Relaxed crystal structures

Sm2MgPdO6 (P21/c), relaxed in r2SCAN:
{"group": "P2_1/c", "cell": {"a": 5.394, "b": 5.66, "c": 9.41, "beta": 124.79}, "sites": [["Sm", "4e", 0.2663, 0.0646, 0.7494], ["Mg", "2a", 0, 0, 0], ["Pd", "2d", 0.5, 0, 0.5], ["O", "4e", 0.152, 0.0317, 0.2525], ["O", "4e", 0.2512, 0.6979, 0.0512], ["O", "4e", 0.3598, 0.2042, 0.0529]]}
